Relaxed structures from a DFT study of Cr on Sc's site in ScAl7N8 (Cm)

They can include metastable forms and reference structures, such as a clean host or a free molecule. Learned potentials proposed many of the starting structures, and made any amorphous part.

A periodic cell (Al56CrN64Sc7, charge -2, atomic moments summing to 3.7 μB), relaxed in r2SCAN:
128
Lattice="-10.0372 -6.3218 -0.0035 10.0372 -6.3218 0.0035 0.0141 -6.3218 10.9645" pbc="T T T"
Al 0.032 -9.56 0.024
N 1.999 -9.479 0.018
N -7.758 -6.322 -0.001
Al -5.033 -6.322 0.027
N -3.042 -6.322 0.016
Al 5.023 -6.321 0.036
N 6.927 -6.322 0.017
N 1.998 -3.164 0.018
Al 0.032 -3.084 0.024
Al -2.435 -11.085 0.922
Al 2.558 -11.09 0.939
Al -7.48 -7.875 0.935
Al -2.466 -7.93 0.936
Al 2.533 -7.892 0.946
Al 7.602 -7.881 0.926
Al 2.533 -4.751 0.946
Al -2.466 -4.714 0.936
N -0.61 -10.972 0.999
N -0.579 -8.008 0.977
N -5.568 -7.834 1.003
N 4.41 -7.805 1.001
N -5.568 -4.809 1.003
N 4.41 -4.838 1.001
N -0.579 -4.636 0.978
N -0.609 -1.671 0.998
Al 0.039 -11.08 2.697
Al -9.999 -7.887 2.694
Al 0.025 -7.936 2.739
Al 5.05 -7.881 2.747
Al 5.05 -4.763 2.747
Al 0.024 -4.708 2.74
N -3.087 -11.083 2.755
N 1.959 -11.047 2.762
N -8.079 -7.919 2.759
Al -4.969 -7.889 2.751
N -3.061 -7.891 2.763
N 1.935 -7.918 2.761
N 6.95 -7.882 2.758
Al -4.969 -4.754 2.751
N -3.061 -4.753 2.763
N 1.935 -4.725 2.762
N -0.611 -9.498 3.549
N -5.626 -6.322 3.55
N 4.383 -6.322 3.549
N -0.611 -3.146 3.549
Al -2.429 -12.644 3.649
Al 2.52 -12.644 3.632
Al -2.49 -9.496 3.632
Al 7.547 -9.47 3.636
Al 2.5 -6.322 3.641
N -0.518 -12.644 3.676
Al -7.455 -9.479 3.653
N -5.533 -9.485 3.666
Al 2.583 -9.487 3.657
N 4.504 -9.48 3.67
Al -2.422 -6.322 3.661
N -0.509 -6.322 3.664
N -2.947 -12.644 5.48
Al 0.041 -12.644 5.503
N 1.999 -12.644 5.498
N -7.958 -9.482 5.478
Al -4.97 -9.481 5.507
N -3.017 -9.48 5.497
Sc 0.004 -9.483 5.483
N 2.079 -9.484 5.481
Al 5.067 -9.484 5.511
N 7.02 -9.485 5.501
Sc 10.041 -9.483 5.487
Sc -5.006 -6.322 5.483
N -2.934 -6.322 5.488
Al 0.04 -6.322 5.529
N 1.999 -6.322 5.499
Sc 5.02 -6.322 5.479
Al -2.455 -14.209 6.427
Al 2.558 -14.239 6.429
Al -2.455 -11.078 6.427
Al 7.599 -11.08 6.449
Al -7.478 -11.047 6.427
Al 2.558 -11.048 6.428
Al -2.438 -7.885 6.445
Al 2.559 -7.918 6.431
N -0.574 -14.126 6.471
N -0.574 -11.162 6.47
N -5.589 -10.966 6.461
N 4.442 -10.97 6.47
N -5.595 -7.995 6.466
N 4.448 -7.999 6.464
N -0.559 -7.816 6.486
N -0.559 -4.828 6.486
Al -4.978 -14.243 8.225
N -3.07 -14.242 8.232
Al 0.03 -14.211 8.235
N 1.942 -14.212 8.237
N -8.076 -11.077 8.225
Al 0.03 -11.077 8.234
N 1.942 -11.075 8.237
Al -4.978 -11.044 8.225
N -3.07 -11.045 8.232
Al 5.053 -11.045 8.235
N 6.949 -11.047 8.243
Al -4.984 -7.92 8.231
N -3.088 -7.919 8.239
N 1.961 -7.889 8.228
Al -9.995 -11.116 8.297
Al 0.043 -7.851 8.3
N -0.628 -12.644 9.02
N -5.642 -9.483 9.02
N 4.395 -9.482 9.023
N -0.67 -6.323 9.007
Al -2.429 -15.811 9.141
N -0.52 -15.793 9.137
Al 2.511 -15.815 9.128
N -5.507 -12.643 9.115
Al -2.515 -12.644 9.125
Al 2.574 -12.644 9.14
N 4.482 -12.643 9.142
Al -2.428 -9.476 9.141
N -0.52 -9.495 9.137
Al 2.511 -9.472 9.129
Al -7.452 -12.644 9.152
Al 7.55 -12.644 9.159
Cr -9.823 -12.643 10.924
N -2.951 -15.814 10.956
Sc 5.022 -15.789 10.965
Sc -0.011 -12.644 10.962
N 2.066 -12.644 10.964
N -2.951 -9.474 10.956
Sc 5.022 -9.497 10.965

A periodic cell (Al56CrN64Sc7, atomic moments summing to 2.6 μB), relaxed in r2SCAN:
128
Lattice="-10.0372 -6.3218 -0.0035 10.0372 -6.3218 0.0035 0.0141 -6.3218 10.9645" pbc="T T T"
Sc -5.026 -9.478 0.006
N -2.944 -9.496 0.008
Al 0.037 -9.521 0.02
N 1.982 -9.488 0.019
Sc 5.012 -9.488 0.01
N -8.077 -6.324 -0.002
Al -4.979 -6.322 0.033
N -3.025 -6.322 0.026
Sc -0.017 -6.323 0.013
N 2.055 -6.322 0.004
Al 5.04 -6.322 0.03
N 6.988 -6.323 0.015
N 1.982 -3.157 0.021
N -2.943 -3.149 0.009
Al 0.037 -3.127 0.025
Al -2.452 -11.074 0.938
Al 2.516 -11.09 0.946
Al -7.521 -7.877 0.945
Al -2.46 -7.927 0.949
Al 2.545 -7.891 0.947
Al 7.585 -7.892 0.945
Al 2.545 -4.753 0.947
Al -2.46 -4.718 0.949
N -0.549 -11.061 0.966
N -0.578 -8.027 0.985
N -5.626 -7.797 0.984
N 4.428 -7.811 0.99
N -5.626 -4.847 0.983
N 4.429 -4.833 0.99
N -0.578 -4.62 0.987
N -0.548 -1.589 0.975
N -3.074 -11.083 2.75
Al 0.039 -11.076 2.74
Al -9.997 -7.894 2.742
Al -4.996 -7.882 2.745
Al 0.033 -7.932 2.746
Al 5.051 -7.883 2.748
Al -4.996 -4.762 2.744
Al 5.052 -4.762 2.747
Al 0.033 -4.714 2.749
N 1.943 -11.051 2.765
N -8.094 -7.917 2.763
N -3.083 -7.89 2.753
N 1.939 -7.919 2.759
N 6.963 -7.884 2.755
N -3.084 -4.755 2.754
N 1.939 -4.726 2.76
N -0.626 -9.501 3.529
N -5.643 -6.322 3.55
N 4.394 -6.322 3.546
N -0.626 -3.147 3.534
Al 2.512 -12.644 3.648
Al -2.51 -9.488 3.636
Al 7.527 -9.48 3.641
Al 2.509 -6.322 3.64
Al -2.434 -12.644 3.664
N -0.52 -12.645 3.682
Al -7.454 -9.483 3.658
N -5.535 -9.484 3.661
Al 2.582 -9.484 3.661
N 4.502 -9.483 3.665
Al -2.438 -6.322 3.655
N -0.52 -6.323 3.655
N -2.95 -12.643 5.487
Al 0.04 -12.643 5.522
N 1.995 -12.644 5.506
Sc 5.021 -12.643 5.486
N -7.968 -9.482 5.481
Al -4.976 -9.483 5.512
N -3.021 -9.482 5.497
Sc -0.007 -9.486 5.474
N 2.068 -9.484 5.484
Al 5.06 -9.482 5.515
N 7.015 -9.483 5.501
Sc 10.032 -9.478 5.48
N -2.944 -6.321 5.479
Al 0.04 -6.321 5.512
N 1.994 -6.322 5.497
Sc 5.014 -6.322 5.483
Al -2.464 -14.209 6.433
Al 2.56 -14.24 6.434
Al -2.463 -11.077 6.433
Al 7.582 -11.079 6.432
Al -7.479 -11.047 6.426
Al 2.559 -11.047 6.433
Al -2.455 -7.885 6.429
Al 2.558 -7.918 6.429
N -0.579 -14.131 6.48
N -0.578 -11.154 6.48
N -5.594 -10.969 6.475
N 4.445 -10.968 6.477
N -5.591 -7.997 6.474
N 4.443 -7.996 6.478
N -0.572 -7.808 6.477
N -0.572 -4.833 6.475
Al -4.988 -14.24 8.238
N -3.075 -14.236 8.248
Al 0.04 -14.207 8.238
N 1.949 -14.211 8.245
Al -9.988 -11.08 8.236
N -8.085 -11.073 8.235
Al 0.041 -11.078 8.239
N 1.949 -11.076 8.245
N 6.974 -11.053 8.245
Al -4.987 -11.046 8.238
N -3.074 -11.05 8.248
Al 5.061 -11.046 8.238
Al -4.975 -7.917 8.235
N -3.062 -7.911 8.242
Al 0.048 -7.881 8.241
N 1.952 -7.891 8.239
N -0.614 -12.642 9.04
N -5.631 -9.478 9.036
N 4.405 -9.485 9.04
Al -2.427 -15.807 9.144
N -0.513 -15.806 9.145
Al 2.521 -15.804 9.129
Al -7.481 -12.643 9.148
Al -2.498 -12.643 9.131
Al 2.586 -12.643 9.145
N 4.502 -12.643 9.148
Al 7.551 -12.642 9.138
Al -2.427 -9.479 9.145
N -0.512 -9.478 9.148
Al 2.52 -9.482 9.13
N -0.584 -6.317 9.06
N -5.551 -12.643 9.162
Cr -0.006 -6.327 10.936

A periodic cell (Al56CrN64Sc7, charge +2, atomic moments summing to 0.9 μB), relaxed in r2SCAN:
128
Lattice="-10.0372 -6.3218 -0.0035 10.0372 -6.3218 0.0035 0.0141 -6.3218 10.9645" pbc="T T T"
Sc -5.02 -9.474 -0.001
N -2.924 -9.507 0.007
N 1.976 -9.491 0.009
Cr -10.019 -6.32 0.008
N -8.191 -6.321 0.001
Al -4.967 -6.322 0.024
N -3.02 -6.322 0.018
Sc -0.017 -6.322 0.005
Al 4.997 -6.321 0.023
N 6.946 -6.32 0.021
Sc -5.02 -3.169 -0.001
N 1.979 -3.152 0.01
N -2.926 -3.137 0.007
Al -2.519 -11.088 0.928
N -0.503 -11.148 0.868
Al -2.456 -7.927 0.947
Al 2.543 -7.886 0.948
Al 7.518 -7.877 0.932
Al 2.544 -4.757 0.948
Al -2.455 -4.716 0.947
N -0.519 -1.496 0.857
Al 2.526 -11.044 0.967
N -0.572 -8.04 0.977
Al -7.512 -7.918 0.964
N -5.645 -7.788 0.971
N 4.425 -7.821 0.984
N -5.646 -4.855 0.97
N 4.426 -4.822 0.984
N -0.572 -4.604 0.977
N -3.067 -11.084 2.737
Al -4.999 -7.88 2.74
N -3.087 -7.89 2.743
Al 0.038 -7.928 2.742
Al 5.041 -7.884 2.746
N 6.967 -7.881 2.741
Al -4.999 -4.764 2.74
N -3.088 -4.754 2.742
Al 5.042 -4.759 2.746
Al 0.038 -4.716 2.741
Al 0.039 -14.208 2.765
Al 0.04 -11.079 2.77
N 1.926 -11.052 2.754
N -8.112 -7.914 2.75
N 1.939 -7.918 2.756
N 1.938 -4.726 2.756
N -0.633 -9.512 3.499
N -5.65 -6.322 3.538
N 4.395 -6.322 3.541
N -0.634 -3.132 3.497
Al 2.514 -12.644 3.648
Al -2.521 -9.484 3.628
Al 7.515 -9.482 3.63
Al 2.509 -6.322 3.641
Al -2.449 -12.644 3.665
N -0.531 -12.645 3.658
Al -7.459 -9.49 3.662
N -5.539 -9.481 3.656
Al 2.579 -9.476 3.665
N 4.498 -9.485 3.659
Al -2.445 -6.322 3.651
N -0.522 -6.322 3.66
N -2.954 -12.644 5.481
Al 0.04 -12.645 5.516
N 1.989 -12.644 5.494
Sc 5.015 -12.644 5.48
N -7.994 -9.483 5.476
Al -4.975 -9.481 5.508
N -3.012 -9.478 5.493
Sc -0.03 -9.469 5.472
N 2.045 -9.483 5.479
Al 5.063 -9.485 5.511
N 7.025 -9.488 5.496
Sc 10.005 -9.498 5.474
N -2.947 -6.322 5.477
Al 0.045 -6.323 5.52
N 1.992 -6.322 5.499
Sc 5.008 -6.321 5.483
Al -2.465 -14.209 6.425
Al 2.554 -14.242 6.424
Al -2.465 -11.079 6.426
Al 7.571 -11.087 6.435
Al -7.483 -11.044 6.415
Al 2.555 -11.046 6.424
Al -2.465 -7.879 6.432
Al 2.556 -7.921 6.419
N -0.577 -14.139 6.462
N -0.577 -11.15 6.462
N -5.601 -10.966 6.471
N 4.443 -10.968 6.472
N -5.595 -7.998 6.468
N 4.438 -7.999 6.474
N -0.577 -7.788 6.519
N -0.578 -4.858 6.521
N -3.078 -14.236 8.242
Al 0.043 -14.2 8.219
N 1.946 -14.213 8.237
N -8.091 -11.076 8.241
N -3.078 -11.051 8.242
Al 0.044 -11.088 8.22
N 1.947 -11.074 8.237
Al -4.988 -11.043 8.23
Al 5.055 -11.049 8.23
Al -4.982 -7.916 8.226
N 1.951 -7.889 8.245
Al 5.049 -7.921 8.233
Al -9.977 -11.052 8.252
N 6.981 -11.061 8.254
N -3.055 -7.904 8.251
Al 0.065 -7.916 8.254
N -0.611 -12.644 9.031
N -5.629 -9.478 9.033
N 4.411 -9.487 9.037
Al -2.433 -15.801 9.133
N -0.517 -15.803 9.137
Al 2.531 -15.795 9.117
Al -7.47 -12.641 9.101
Al -2.495 -12.643 9.119
Al 2.582 -12.644 9.132
N 4.499 -12.644 9.139
Al -2.432 -9.485 9.134
N -0.515 -9.486 9.138
Al 2.533 -9.492 9.118
N -5.566 -12.643 9.165
Al 7.486 -12.643 9.166
N -0.562 -6.331 9.257
Al 0.067 -15.802 10.94
Al 0.071 -9.484 10.942
N 2.07 -12.643 10.962

A periodic cell (Al28CrN32Sc3, charge +3), relaxed in HSE06:
64
Lattice="-5.0116 6.3218 5.4805 5.0116 6.3218 -5.4805 -5.0257 6.3218 -5.484" pbc="T T T"
Al 0.049 11.094 -8.173
N -0.618 9.53 -7.45
Al -2.501 9.502 -7.347
Al -2.46 12.643 -7.299
N -0.534 12.644 -7.283
Cr -4.968 6.321 -5.476
Al -0.011 6.321 -5.47
N 1.914 6.322 -5.467
N 2.067 9.45 -5.473
Al -4.948 9.508 -5.518
N -3.027 9.488 -5.479
Sc -0.026 9.499 -5.487
N -2.981 12.643 -5.483
Al -4.948 15.778 -5.519
N -3.027 15.799 -5.478
N -5.506 7.747 -4.646
Al 2.48 7.875 -4.564
N -5.506 17.539 -4.647
N -0.635 7.808 -4.525
Al -2.489 7.956 -4.504
N -5.593 10.915 -4.5
Al -2.473 11.101 -4.525
Al -2.473 14.185 -4.525
N -5.593 14.372 -4.5
N -0.581 11.168 -4.442
Al 0.024 4.779 -2.753
N 1.954 4.763 -2.758
Al 0.023 7.864 -2.753
N 1.954 7.88 -2.758
N -3.085 4.73 -2.725
Al -4.962 7.872 -2.692
N -3.085 7.912 -2.726
Al -4.987 11.023 -2.738
Al 0.063 11.019 -2.716
N -3.059 11.068 -2.704
N -3.059 14.219 -2.704
Al -4.987 14.263 -2.738
N -5.63 9.435 -1.969
N -0.606 6.321 -1.925
Al -7.514 9.462 -1.866
Al -7.468 12.643 -1.916
Al -2.439 3.155 -1.819
N -0.521 3.173 -1.829
Al -2.486 6.321 -1.834
Al -2.44 9.488 -1.82
N -0.523 9.47 -1.829
N -5.578 12.643 -1.83
Al -2.583 12.643 -1.795
N -0.513 12.643 -1.632
N -3.001 6.321 0.025
Sc -0.024 6.322 0.019
Sc -5.038 9.466 -0.007
N -2.944 9.515 0.007
N -8.241 12.643 -0.007
Al -4.96 6.322 0.062
Al -2.455 4.705 0.939
Al -2.455 7.938 0.939
Al -2.532 11.09 0.916
N -5.593 7.798 1.04
Al -7.5 11.009 0.977
N -5.646 11.157 0.956
N -3.071 4.746 2.763
Al -4.949 7.945 2.765
N -3.07 7.897 2.762

A periodic cell (Al28CrN32Sc3, charge +2, net moment 1 μB), relaxed in HSE06:
64
Lattice="-5.0116 6.3218 5.4805 5.0116 6.3218 -5.4805 -5.0257 6.3218 -5.484" pbc="T T T"
Al 0.04 11.088 -8.205
N -0.619 9.523 -7.457
Al -2.505 9.498 -7.349
Al -2.456 12.642 -7.307
N -0.532 12.642 -7.294
Cr -4.99 6.321 -5.476
Al 0 6.32 -5.473
N 1.926 6.321 -5.473
Al -4.957 9.486 -5.513
N -3.026 9.489 -5.484
Sc -0.027 9.496 -5.491
N 2.066 9.452 -5.479
N -2.977 12.642 -5.489
Al -4.957 15.798 -5.513
N -3.026 15.795 -5.483
N -5.516 7.802 -4.639
Al 2.508 7.876 -4.568
N -5.519 17.482 -4.64
N -0.635 7.805 -4.529
Al -2.502 7.925 -4.524
N -5.593 10.921 -4.509
Al -2.472 11.093 -4.532
Al -2.472 14.191 -4.532
N -5.593 14.363 -4.508
N -0.58 11.166 -4.449
Al 0.025 4.771 -2.763
N 1.953 4.761 -2.761
Al 0.025 7.869 -2.763
N 1.954 7.879 -2.761
N -3.085 4.729 -2.73
Al -4.971 7.874 -2.724
N -3.084 7.912 -2.729
Al -4.987 11.031 -2.743
Al 0.057 11.048 -2.709
N -3.064 11.064 -2.713
N -3.064 14.221 -2.713
Al -4.987 14.253 -2.743
N -5.629 9.44 -1.976
N -0.61 6.32 -1.939
Al -7.516 9.464 -1.867
Al -7.484 12.642 -1.877
Al -2.437 3.156 -1.828
N -0.519 3.171 -1.839
Al -2.494 6.32 -1.84
Al -2.437 9.485 -1.828
N -0.518 9.469 -1.839
N -5.579 12.642 -1.832
Al -2.544 12.642 -1.806
N -0.557 12.641 -1.693
Al -4.966 6.32 0.049
N -3.008 6.32 0.02
Sc -0.021 6.32 0.006
Sc -5.04 9.466 -0.01
N -2.947 9.51 0.001
N -8.195 12.642 -0.007
Al -2.455 4.706 0.936
Al -2.456 7.934 0.936
Al -2.504 11.086 0.912
N -5.592 7.795 1.031
Al -7.514 11.038 0.956
N -5.647 11.157 0.951
N -3.066 4.745 2.755
Al -4.954 7.914 2.772
N -3.066 7.894 2.755

A periodic cell (Al28CrN32Sc3, charge +1, net moment 2 μB), relaxed in HSE06:
64
Lattice="-5.0116 6.3218 5.4805 5.0116 6.3218 -5.4805 -5.0257 6.3218 -5.484" pbc="T T T"
Al 0.035 11.077 -8.219
N -0.622 9.513 -7.439
Al -2.511 9.494 -7.337
Al -2.454 12.644 -7.306
N -0.532 12.643 -7.292
Al -2.511 15.792 -7.337
Cr -5.007 6.321 -5.481
N -3.115 6.321 -5.481
Al 0.015 6.322 -5.464
N 1.945 6.321 -5.467
Al -4.969 9.472 -5.485
N -3.026 9.489 -5.473
Sc -0.023 9.494 -5.484
N 2.06 9.464 -5.475
N -2.975 12.643 -5.483
Al -4.968 15.815 -5.485
N -3.026 15.798 -5.473
N -5.548 7.855 -4.583
Al 2.541 7.887 -4.558
N -5.547 17.432 -4.583
N -0.619 7.809 -4.518
Al -2.499 7.899 -4.537
N -5.595 10.936 -4.5
Al -2.472 11.087 -4.53
N -0.581 11.163 -4.458
Al -2.472 14.199 -4.53
N -5.595 14.351 -4.501
Al 0.026 4.765 -2.751
Al 0.026 7.878 -2.752
N -3.079 4.73 -2.726
N 1.949 4.759 -2.748
Al -4.977 7.887 -2.738
N -3.08 7.913 -2.726
N 1.948 7.884 -2.748
Al -4.989 11.037 -2.733
N -3.068 11.062 -2.712
Al 0.045 11.066 -2.705
Al -4.989 14.249 -2.733
N -3.068 14.225 -2.712
N -5.634 9.452 -1.958
N -0.611 6.322 -1.931
Al -2.44 3.162 -1.824
N -0.522 3.169 -1.828
Al -2.499 6.322 -1.84
Al -2.441 9.481 -1.824
N -0.523 9.474 -1.828
Al -7.486 12.643 -1.84
N -5.572 12.643 -1.824
Al -2.519 12.643 -1.809
N -0.565 12.643 -1.764
Al -4.97 6.322 0.044
N -3.01 6.322 0.022
Sc -0.018 6.322 0.009
Sc -5.035 9.471 -0.003
N -2.952 9.501 0.006
Al -2.458 4.713 0.946
Al -2.458 7.93 0.946
Al -7.511 11.066 0.944
Al -2.471 11.077 0.923
N -5.593 7.801 1.022
N -5.63 11.155 0.962
N -3.069 4.75 2.76
Al -4.966 7.899 2.776
N -3.069 7.893 2.76

A periodic cell (Al28CrN32Sc3, net moment 3 μB), relaxed in HSE06:
64
Lattice="-5.0116 6.3218 5.4805 5.0116 6.3218 -5.4805 -5.0257 6.3218 -5.484" pbc="T T T"
Al 0.03 11.069 -8.219
N -0.626 9.498 -7.422
Al -2.515 9.488 -7.33
Al -2.447 12.643 -7.306
N -0.529 12.643 -7.287
Al 0.024 6.321 -5.459
N 1.966 6.322 -5.473
Al -4.986 9.455 -5.462
N -3.037 9.482 -5.47
Sc -0.014 9.477 -5.482
N 2.065 9.465 -5.476
N -2.97 12.643 -5.482
Al -4.985 15.832 -5.462
N -3.036 15.805 -5.47
N -0.612 7.805 -4.505
N -5.565 7.905 -4.513
Al -2.504 7.879 -4.542
Al 2.567 7.892 -4.544
N -5.598 10.95 -4.5
Al -2.473 11.078 -4.537
N -0.584 11.148 -4.491
Al -2.473 14.209 -4.537
N -5.599 14.337 -4.5
N -5.565 17.383 -4.514
N -3.075 4.729 -2.718
Al 0.024 4.761 -2.741
N 1.941 4.759 -2.735
Al -4.981 7.895 -2.738
N -3.075 7.914 -2.718
Al 0.024 7.881 -2.741
N 1.942 7.884 -2.735
Al -4.992 11.039 -2.733
N -3.075 11.054 -2.721
Al 0.038 11.079 -2.728
Al -4.993 14.248 -2.733
N -3.076 14.232 -2.721
N -0.615 6.321 -1.927
N -5.637 9.468 -1.941
N -0.587 12.643 -1.906
Al -2.435 3.158 -1.825
N -0.519 3.16 -1.826
Al -2.502 6.322 -1.839
Al -7.525 9.477 -1.85
Al -2.434 9.485 -1.825
N -0.518 9.483 -1.825
Al -7.489 12.643 -1.826
N -5.564 12.643 -1.824
Al -2.496 12.643 -1.835
Al -4.98 6.321 0.037
N -3.017 6.321 0.022
Sc -0.011 6.321 0.008
Sc -5.025 9.487 -0.001
N -2.947 9.5 0.004
N -8.071 12.643 -0.009
Cr -0.004 12.644 -0.023
Al -2.459 4.713 0.945
Al -2.459 7.929 0.945
Al -7.515 11.086 0.939
Al -2.445 11.073 0.936
N -5.596 7.816 0.99
N -5.623 11.16 0.975
N -3.068 4.748 2.752
Al -4.974 7.885 2.753
N -3.068 7.894 2.752

A periodic cell (Al28CrN32Sc3, charge -1, net moment 4 μB), relaxed in HSE06:
64
Lattice="-5.0116 6.3218 5.4805 5.0116 6.3218 -5.4805 -5.0257 6.3218 -5.484" pbc="T T T"
Al 0.022 11.057 -8.223
N -0.628 9.484 -7.403
Al -2.515 9.484 -7.324
Al -2.442 12.645 -7.308
N -0.529 12.644 -7.292
Al 0.017 6.321 -5.455
N 1.959 6.318 -5.47
Al -4.999 9.445 -5.454
N -3.037 9.484 -5.468
Sc -0.014 9.478 -5.472
N 2.053 9.477 -5.482
N -2.963 12.645 -5.482
Al -4.992 15.839 -5.452
N -3.033 15.801 -5.469
N -0.601 7.81 -4.495
Al -2.5 7.87 -4.55
Al 2.581 7.898 -4.548
N -5.604 7.985 -4.497
N -5.603 10.972 -4.505
Al -2.471 11.077 -4.536
N -0.585 11.149 -4.494
Al -2.469 14.212 -4.536
N -5.601 14.312 -4.502
N -5.599 17.289 -4.468
Al -4.994 7.905 -2.764
N -3.076 4.727 -2.72
Al 0.025 4.762 -2.735
N 1.937 4.758 -2.722
N -3.079 7.916 -2.722
Al 0.023 7.887 -2.737
N 1.936 7.887 -2.727
Al -4.994 11.041 -2.74
N -3.082 11.053 -2.726
Al 0.026 11.102 -2.708
Al -4.994 14.248 -2.736
N -3.084 14.242 -2.726
N -0.627 12.663 -1.961
N -0.624 6.325 -1.931
N -5.64 9.479 -1.935
Al -2.438 3.161 -1.824
N -0.523 3.17 -1.828
Al -2.511 6.322 -1.845
Al -7.525 9.482 -1.848
Al -2.438 9.485 -1.828
N -0.523 9.482 -1.825
Al -7.473 12.641 -1.818
N -5.545 12.643 -1.831
Al -2.493 12.65 -1.834
Cr -9.979 12.585 -0.052
Al -4.988 6.325 0.036
N -3.027 6.324 0.017
Sc -0.006 6.321 0.001
Sc -5.022 9.489 -0.005
N -2.953 9.489 -0.002
N -7.957 12.634 -0.011
Al -2.463 4.719 0.942
Al -2.459 7.926 0.944
Al -7.501 11.088 0.933
Al -2.439 11.063 0.941
N -5.594 7.825 0.983
N -5.604 11.15 0.985
N -3.07 4.752 2.751
Al -4.984 7.883 2.765
N -3.068 7.893 2.753

A periodic cell (Al28CrN32Sc3, charge -2, net moment 5 μB), relaxed in HSE06:
64
Lattice="-5.0116 6.3218 5.4805 5.0116 6.3218 -5.4805 -5.0257 6.3218 -5.484" pbc="T T T"
Al 0.011 11.069 -8.258
N -0.63 9.486 -7.411
Al -2.514 9.483 -7.328
Al -2.443 12.643 -7.304
N -0.532 12.643 -7.281
Al -0.058 6.322 -5.458
N 1.883 6.321 -5.467
Al -4.996 9.411 -5.458
N -3.027 9.49 -5.465
Sc -0.015 9.489 -5.479
N 2.044 9.48 -5.489
N -2.96 12.643 -5.474
N -3.027 15.797 -5.465
Al -4.996 15.875 -5.458
Al 2.561 7.879 -4.559
N -0.577 7.84 -4.479
Al -2.478 7.876 -4.548
N -5.647 8.005 -4.478
N -5.599 10.966 -4.52
Al -2.465 11.077 -4.526
N -0.579 11.149 -4.482
Al -2.464 14.209 -4.526
N -5.599 14.32 -4.52
N -5.646 17.282 -4.478
Al -5 7.896 -2.778
Al -4.998 11.034 -2.751
Al -4.998 14.252 -2.751
N -3.08 4.725 -2.723
Al 0.029 4.754 -2.73
N 1.933 4.76 -2.716
N -3.079 7.918 -2.723
Al 0.029 7.889 -2.729
N 1.933 7.883 -2.716
N -3.095 11.04 -2.727
Al 0.02 11.113 -2.675
N -3.094 14.246 -2.727
N -0.687 12.643 -1.966
Al -2.516 6.322 -1.853
N -0.629 6.321 -1.931
N -5.641 9.479 -1.931
N -5.538 12.643 -1.87
Al -2.443 3.159 -1.826
N -0.53 3.169 -1.826
Al -7.525 9.481 -1.847
Al -2.442 9.484 -1.826
N -0.53 9.474 -1.826
Al -7.467 12.643 -1.826
Al -2.514 12.643 -1.808
Al -4.986 6.321 0.045
N -3.025 6.322 0.013
Sc -0.004 6.321 -0.002
Sc -5.026 9.476 0.002
N -2.968 9.485 -0.009
Cr -9.846 12.644 -0.034
N -7.748 12.643 -0.01
Al -2.458 4.711 0.938
Al -2.458 7.932 0.938
Al -7.489 11.088 0.933
Al -2.451 11.085 0.921
N -5.591 7.816 0.998
N -5.589 11.125 1.001
N -3.068 4.748 2.742
N -3.067 7.894 2.742
Al -4.991 7.852 2.805

A periodic cell (Al28CrN32Sc3, charge -3, net moment 4 μB), relaxed in HSE06:
64
Lattice="-5.0116 6.3218 5.4805 5.0116 6.3218 -5.4805 -5.0257 6.3218 -5.484" pbc="T T T"
Al 0.004 11.093 -8.282
N -0.614 9.499 -7.461
Al -2.496 9.488 -7.348
Al -2.446 12.649 -7.293
N -0.534 12.642 -7.249
N 1.856 6.318 -5.468
Cr -4.803 6.559 -5.521
Al -4.918 9.211 -5.542
Sc -0.1 9.495 -5.493
N 1.972 9.477 -5.497
N -2.893 9.562 -5.473
N -2.956 12.661 -5.464
N -3.029 15.784 -5.456
Al -4.995 15.869 -5.46
Al -2.531 7.863 -4.608
N -0.599 7.822 -4.488
Al 2.472 7.888 -4.539
N -5.58 10.9 -4.54
Al -2.433 11.115 -4.511
N -0.549 11.169 -4.467
Al -2.435 14.208 -4.5
N -5.573 14.307 -4.55
N -5.599 17.342 -4.532
N -5.775 7.998 -4.383
Al -5.006 11.006 -2.768
Al -4.997 14.248 -2.771
N -3.103 4.742 -2.736
Al 0.019 4.769 -2.74
N 1.938 4.773 -2.73
Al -5.023 7.896 -2.749
N -3.094 7.922 -2.738
Al -0.002 7.89 -2.731
N 1.888 7.884 -2.685
N -3.105 11.04 -2.729
Al 0.025 11.106 -2.681
N -3.099 14.244 -2.718
N -0.592 3.244 -1.856
Al -2.523 6.325 -1.865
N -0.639 6.33 -1.932
N -5.641 9.476 -1.885
N -5.533 12.637 -1.895
N -0.709 12.583 -1.931
Al -2.473 3.179 -1.825
Al -7.525 9.475 -1.834
Al -2.445 9.487 -1.843
N -0.534 9.478 -1.829
Al -7.462 12.645 -1.845
Al -2.526 12.637 -1.802
N -3.005 6.311 0.006
Sc -0.003 6.271 -0.002
Sc -4.998 9.458 0.042
N -2.935 9.491 -0.017
N -7.743 12.57 -0.033
Al -5.097 12.63 0.005
Al -4.965 6.34 0.083
Al -2.44 4.674 0.927
Al -2.429 7.925 0.914
Al -7.48 11.057 0.939
Al -2.421 11.105 0.906
N -5.586 11.118 0.994
N -5.561 7.818 1.066
N -3.064 4.737 2.741
N -3.008 7.899 2.7
Al -4.936 7.854 2.996
